Relaxed surfaces of PbO (P4/nmm)

Miller indices refer to the conventional cell with roughly a = 4.0 Å, c = 5.0 Å. A slab's termination, or an adsorbate's site, needn't be the most stable one. Unless it was free, the lattice is the bulk crystal's, which may come from another functional.

A (001) slab (6 O and 6 Pb atoms), relaxed in r2SCAN+rVV10:
12
Lattice="4.0106 0 0 0 4.0106 0 0 0 26.659" pbc="T T F"
Pb 1.003 1.003 7.164
O 3.008 1.003 8.341
O 1.003 3.008 8.341
Pb 3.008 3.008 9.518
Pb 1.003 1.003 12.156
O 3.008 1.003 13.33
O 1.003 3.008 13.33
Pb 3.008 3.008 14.503
Pb 1.003 1.003 17.142
O 3.008 1.003 18.318
O 1.003 3.008 18.318
Pb 3.008 3.008 19.495

A (001) slab (10 O and 10 Pb atoms), relaxed in r2SCAN+rVV10 with the first 6 atoms held:
20
Lattice="4.0106 0 0 0 4.0106 0 0 0 36.5241" pbc="T T F"
Pb 3.008 3.008 14.517
Pb 1.003 1.003 17.075
O 3.008 1.003 18.262
O 1.003 3.008 18.262
Pb 3.008 3.008 19.449
Pb 1.003 1.003 22.008
Pb 1.003 1.003 7.191
O 3.008 1.003 8.368
O 1.003 3.008 8.368
Pb 3.008 3.008 9.544
Pb 1.003 1.003 12.173
O 3.008 1.003 13.344
O 1.003 3.008 13.344
O 3.008 1.003 23.18
O 1.003 3.008 23.18
Pb 3.008 3.008 24.351
Pb 1.003 1.003 26.98
O 3.008 1.003 28.156
O 1.003 3.008 28.156
Pb 3.008 3.008 29.333
